Relaxed crystal structures

CaPt3O4 (Pm-3n), relaxed in r2SCAN:
{"group": "Pm-3n", "cell": {"a": 5.803}, "sites": [["Ca", "2a", 0, 0, 0], ["Pt", "6c", 0.25, 0, 0.5], ["O", "8e", 0.25, 0.25, 0.25]]}

CaMoO4 (I41/a), relaxed in r2SCAN:
{"group": "I4_1/a", "origin": 2, "cell": {"a": 5.226, "c": 11.384}, "sites": [["Ca", "4b", 0, 0.25, 0.625], ["Mo", "4a", 0, 0.25, 0.125], ["O", "16f", 0.1506, 0.0075, 0.2097]]}

CaCrO4 (I41/amd), relaxed in r2SCAN:
{"group": "I4_1/amd", "origin": 2, "cell": {"a": 7.23, "c": 6.254}, "sites": [["Ca", "4a", 0, 0.75, 0.125], ["Cr", "4b", 0, 0.25, 0.375], ["O", "16h", 0, 0.0702, 0.2154]]}

Ca2MoRe2O12 (C2/c), relaxed in r2SCAN:
{"group": "C2/c", "cell": {"a": 7.6, "b": 11.522, "c": 11.731, "beta": 109.07}, "sites": [["Ca", "8f", 0.3231, 0.3713, 0.4143], ["Mo", "4e", 0, 0.1156, 0.25], ["Re", "8f", 0.1669, 0.3701, 0.0812], ["O", "8f", 0.9907, 0.4496, 0.1065], ["O", "8f", 0.0622, 0.2776, 0.9624], ["O", "8f", 0.2734, 0.292, 0.2108], ["O", "8f", 0.1192, 0.2012, 0.3808], ["O", "8f", 0.1618, 0.026, 0.2154], ["O", "8f", 0.3318, 0.4547, 0.0441]]}

CaMoTeO6 (P-421m), relaxed in r2SCAN:
{"group": "P-42_1m", "cell": {"a": 5.352, "c": 9.073}, "sites": [["Ca", "2a", 0, 0, 0], ["Mo", "2c", 0, 0.5, 0.3128], ["Te", "2c", 0, 0.5, 0.7388], ["O", "4e", 0.1877, 0.6877, 0.8724], ["O", "4e", 0.2143, 0.7143, 0.2102], ["O", "4e", 0.3213, 0.8213, 0.5716]]}

Ca2CrRe2O12 (C2/c), relaxed in r2SCAN:
{"group": "C2/c", "cell": {"a": 7.547, "b": 11.547, "c": 11.58, "beta": 110.07}, "sites": [["Ca", "8f", 0.3257, 0.3749, 0.416], ["Cr", "4e", 0, 0.1195, 0.25], ["Re", "8f", 0.1708, 0.3717, 0.0816], ["O", "8f", 0.9956, 0.4513, 0.1095], ["O", "8f", 0.059, 0.2759, 0.9647], ["O", "8f", 0.2893, 0.2986, 0.2151], ["O", "8f", 0.1137, 0.2002, 0.3732], ["O", "8f", 0.151, 0.0367, 0.2176], ["O", "8f", 0.3328, 0.4531, 0.0377]]}

Ca2As2O7 (C2/m), relaxed in r2SCAN:
{"group": "C2/m", "cell": {"a": 7.064, "b": 9.32, "c": 4.91, "beta": 101.5}, "sites": [["Ca", "4g", 0, 0.3067, 0], ["As", "4i", 0.226, 0, 0.4092], ["O", "2c", 0, 0, 0.5], ["O", "4i", 0.381, 0, 0.7135], ["O", "8j", 0.234, 0.1494, 0.2236]]}

Ca3MoRe4O20 (Cc), relaxed in r2SCAN:
{"group": "Cc", "cell": {"a": 7.407, "b": 11.776, "c": 19.135, "beta": 101.27}, "sites": [["Ca", "4a", 0, 0.6292, 0.25], ["Ca", "4a", 0.9027, 0.1202, 0.056], ["Ca", "4a", 0.1053, 0.1217, 0.4544], ["Re", "4a", 0.0033, 0.1296, 0.2541], ["Re", "4a", 0.7102, 0.3773, 0.1529], ["Re", "4a", 0.2953, 0.3794, 0.3541], ["Mo", "4a", 0.8916, 0.636, 0.0501], ["Re", "4a", 0.1175, 0.6375, 0.4567], ["O", "4a", 1.0034, 0.2085, 0.3306], ["O", "4a", 0.0036, 0.2091, 0.178], ["O", "4a", 0.2021, 0.0487, 0.2694], ["O", "4a", 0.8045, 0.0487, 0.2379], ["O", "4a", 0.6906, 0.2882, 0.2228], ["O", "4a", 0.3168, 0.2889, 0.2851], ["O", "4a", 0.7261, 0.3015, 0.0755], ["O", "4a", 0.2811, 0.3038, 0.4318], ["O", "4a", 0.9034, 0.4602, 0.1766], ["O", "4a", 0.1025, 0.4629, 0.3299], ["O", "4a", 0.5175, 0.463, 0.1345], ["O", "4a", 0.4874, 0.4656, 0.3724], ["O", "4a", 0.8893, 0.6954, 0.1339], ["O", "4a", 0.1152, 0.7044, 0.3761], ["O", "4a", 0.8963, 0.7431, 0.9838], ["O", "4a", 0.0859, 0.7253, 0.5264], ["O", "4a", 0.1005, 0.5631, 0.0606], ["O", "4a", 0.9147, 0.5615, 0.4393], ["O", "4a", 0.6938, 0.5437, 0.0273], ["O", "4a", 0.3026, 0.5412, 0.4754]]}

Ca2MoTc2O12 (C2/c), relaxed in r2SCAN:
{"group": "C2/c", "cell": {"a": 7.588, "b": 11.543, "c": 11.699, "beta": 108.99}, "sites": [["Ca", "8f", 0.3228, 0.3709, 0.4146], ["Mo", "4e", 0, 0.1153, 0.25], ["Tc", "8f", 0.1659, 0.3696, 0.081], ["O", "8f", 0.9924, 0.4486, 0.1075], ["O", "8f", 0.0613, 0.2786, 0.9627], ["O", "8f", 0.2737, 0.2923, 0.2094], ["O", "8f", 0.1221, 0.2007, 0.3806], ["O", "8f", 0.1596, 0.0264, 0.2123], ["O", "8f", 0.3292, 0.4538, 0.0438]]}

Ca2CrTc2O12 (C2/c), relaxed in r2SCAN:
{"group": "C2/c", "cell": {"a": 7.529, "b": 11.559, "c": 11.536, "beta": 110.04}, "sites": [["Ca", "8f", 0.3251, 0.3747, 0.4162], ["Cr", "4e", 0, 0.1193, 0.25], ["Tc", "8f", 0.1702, 0.371, 0.0817], ["O", "8f", 0.9977, 0.4501, 0.1108], ["O", "8f", 0.0581, 0.2769, 0.965], ["O", "8f", 0.2903, 0.2985, 0.2139], ["O", "8f", 0.1167, 0.1999, 0.3731], ["O", "8f", 0.1489, 0.0369, 0.2147], ["O", "8f", 0.3303, 0.452, 0.0372]]}

Ca2CrTc2O12 (Pbcn), relaxed in r2SCAN:
{"group": "Pbcn", "cell": {"a": 13.786, "b": 9.904, "c": 10.051}, "sites": [["Ca", "8d", 0.3895, 0.2282, 0.4668], ["Cr", "4c", 0, 0.4829, 0.25], ["Tc", "8d", 0.3543, 0.411, 0.1308], ["O", "8d", 0.3558, 0.5819, 0.1067], ["O", "8d", 0.0383, 0.388, 0.1278], ["O", "8d", 0.2666, 0.3402, 0.0327], ["O", "8d", 0.0892, 0.5793, 0.3013], ["O", "8d", 0.4652, 0.3467, 0.088], ["O", "8d", 0.3311, 0.378, 0.2947]]}

Ca2CrTc2O12 (P21), relaxed in r2SCAN:
{"group": "P2_1", "cell": {"a": 7.239, "b": 7.366, "c": 10.675, "beta": 91.15}, "sites": [["Ca", "2a", 0.947, 0.687, 0.2763], ["Ca", "2a", 0.5761, 0.3081, 0.2718], ["Cr", "2a", 0.0474, 0.2125, 0.358], ["Tc", "2a", 0.4595, 0.7926, 0.3505], ["Tc", "2a", 0.7509, -0.0042, 0.0009], ["O", "2a", 0.8959, 0.3676, 0.3046], ["O", "2a", 0.2571, 0.2735, 0.3205], ["O", "2a", 0.9941, 0.0158, 0.2976], ["O", "2a", 0.0333, 0.2003, 0.5101], ["O", "2a", 0.6211, 0.6244, 0.3254], ["O", "2a", 0.2682, 0.7437, 0.2613], ["O", "2a", 0.5539, -0.006, 0.307], ["O", "2a", 0.4045, 0.7972, 0.5044], ["O", "2a", 0.7797, 0.8125, 0.0983], ["O", "2a", 0.6998, 0.1831, 0.088], ["O", "2a", 0.5696, 0.9555, 0.8992], ["O", "2a", 0.9463, 0.0354, 0.9186]]}
